Relaxed crystal structures

CaZn4O5 (P3m1), relaxed in r2SCAN:
{"group": "P3m1", "cell": {"a": 3.33, "c": 26.768}, "sites": [["Ca", "1a", 0, 0, 0], ["Ca", "1a", 0, 0, 0.2144], ["Zn", "1a", 0, 0, 0.416], ["Zn", "1a", 0, 0, 0.6064], ["Zn", "1a", 0, 0, 0.7968], ["Zn", "1b", "1/3", "2/3", 0.1062], ["Zn", "1b", "1/3", "2/3", 0.3208], ["Zn", "1b", "1/3", "2/3", 0.5113], ["Zn", "1b", "1/3", "2/3", 0.7017], ["Zn", "1b", "1/3", "2/3", 0.8917], ["O", "1a", 0, 0, 0.1289], ["O", "1a", 0, 0, 0.3422], ["O", "1a", 0, 0, 0.5327], ["O", "1a", 0, 0, 0.7231], ["O", "1a", 0, 0, 0.9145], ["O", "1b", "1/3", "2/3", 0.0332], ["O", "1b", "1/3", "2/3", 0.2477], ["O", "1b", "1/3", "2/3", 0.4375], ["O", "1b", "1/3", "2/3", 0.6279], ["O", "1b", "1/3", "2/3", 0.8182]]}

SrZn4O5 (P3m1), relaxed in r2SCAN:
{"group": "P3m1", "cell": {"a": 3.358, "c": 27.43}, "sites": [["Sr", "1a", 0, 0, 0], ["Sr", "1a", 0, 0, 0.2234], ["Zn", "1a", 0, 0, 0.4273], ["Zn", "1a", 0, 0, 0.6117], ["Zn", "1a", 0, 0, 0.7962], ["Zn", "1b", "1/3", "2/3", 0.1115], ["Zn", "1b", "1/3", "2/3", 0.3351], ["Zn", "1b", "1/3", "2/3", 0.5195], ["Zn", "1b", "1/3", "2/3", 0.704], ["Zn", "1b", "1/3", "2/3", 0.8881], ["O", "1a", 0, 0, 0.1335], ["O", "1a", 0, 0, 0.3554], ["O", "1a", 0, 0, 0.5399], ["O", "1a", 0, 0, 0.7243], ["O", "1a", 0, 0, 0.9101], ["O", "1b", "1/3", "2/3", 0.0405], ["O", "1b", "1/3", "2/3", 0.2639], ["O", "1b", "1/3", "2/3", 0.4477], ["O", "1b", "1/3", "2/3", 0.6321], ["O", "1b", "1/3", "2/3", 0.8165]]}

CaCd4O5 (P-6m2), relaxed in r2SCAN:
{"group": "P-6m2", "cell": {"a": 3.895, "c": 23.575}, "sites": [["Ca", "2g", 0, 0, 0.3994], ["Cd", "1a", 0, 0, 0], ["Cd", "1d", "1/3", "2/3", 0.5], ["Cd", "2g", 0, 0, 0.1993], ["Cd", "2h", "1/3", "2/3", 0.0997], ["Cd", "2h", "1/3", "2/3", 0.2986], ["O", "1b", 0, 0, 0.5], ["O", "1c", "1/3", "2/3", 0], ["O", "2g", 0, 0, 0.0997], ["O", "2g", 0, 0, 0.2988], ["O", "2h", "1/3", "2/3", 0.1994], ["O", "2h", "1/3", "2/3", 0.3995]]}

MgCd4O5 (P3m1), relaxed in r2SCAN:
{"group": "P3m1", "cell": {"a": 3.529, "c": 28.567}, "sites": [["Mg", "1a", 0, 0, 0], ["Mg", "1a", 0, 0, 0.1893], ["Cd", "1a", 0, 0, 0.3873], ["Cd", "1a", 0, 0, 0.5944], ["Cd", "1a", 0, 0, 0.8016], ["Cd", "1b", "1/3", "2/3", 0.0944], ["Cd", "1b", "1/3", "2/3", 0.2837], ["Cd", "1b", "1/3", "2/3", 0.4908], ["Cd", "1b", "1/3", "2/3", 0.698], ["Cd", "1b", "1/3", "2/3", 0.9052], ["O", "1a", 0, 0, 0.1212], ["O", "1a", 0, 0, 0.3104], ["O", "1a", 0, 0, 0.5175], ["O", "1a", 0, 0, 0.7247], ["O", "1a", 0, 0, 0.9319], ["O", "1b", "1/3", "2/3", 0.017], ["O", "1b", "1/3", "2/3", 0.2063], ["O", "1b", "1/3", "2/3", 0.4139], ["O", "1b", "1/3", "2/3", 0.6211], ["O", "1b", "1/3", "2/3", 0.8282]]}

MgCd4O5 (P-6m2), relaxed in r2SCAN:
{"group": "P-6m2", "cell": {"a": 3.813, "c": 23.217}, "sites": [["Mg", "2g", 0, 0, 0.4056], ["Cd", "1a", 0, 0, 0], ["Cd", "1d", "1/3", "2/3", 0.5], ["Cd", "2g", 0, 0, 0.2074], ["Cd", "2h", "1/3", "2/3", 0.1032], ["Cd", "2h", "1/3", "2/3", 0.3078], ["O", "1b", 0, 0, 0.5], ["O", "1c", "1/3", "2/3", 0], ["O", "2g", 0, 0, 0.1037], ["O", "2g", 0, 0, 0.3138], ["O", "2h", "1/3", "2/3", 0.2063], ["O", "2h", "1/3", "2/3", 0.4047]]}

CdZn4O5 (P3m1), relaxed in r2SCAN:
{"group": "P3m1", "cell": {"a": 3.288, "c": 27.01}, "sites": [["Cd", "1a", 0, 0, 0], ["Cd", "1a", 0, 0, 0.2131], ["Zn", "1a", 0, 0, 0.4173], ["Zn", "1a", 0, 0, 0.6086], ["Zn", "1a", 0, 0, 0.7999], ["Zn", "1b", "1/3", "2/3", 0.1087], ["Zn", "1b", "1/3", "2/3", 0.3218], ["Zn", "1b", "1/3", "2/3", 0.513], ["Zn", "1b", "1/3", "2/3", 0.7043], ["Zn", "1b", "1/3", "2/3", 0.8955], ["O", "1a", 0, 0, 0.1314], ["O", "1a", 0, 0, 0.3445], ["O", "1a", 0, 0, 0.5357], ["O", "1a", 0, 0, 0.727], ["O", "1a", 0, 0, 0.9182], ["O", "1b", "1/3", "2/3", 0.0366], ["O", "1b", "1/3", "2/3", 0.2497], ["O", "1b", "1/3", "2/3", 0.4401], ["O", "1b", "1/3", "2/3", 0.6313], ["O", "1b", "1/3", "2/3", 0.8225]]}
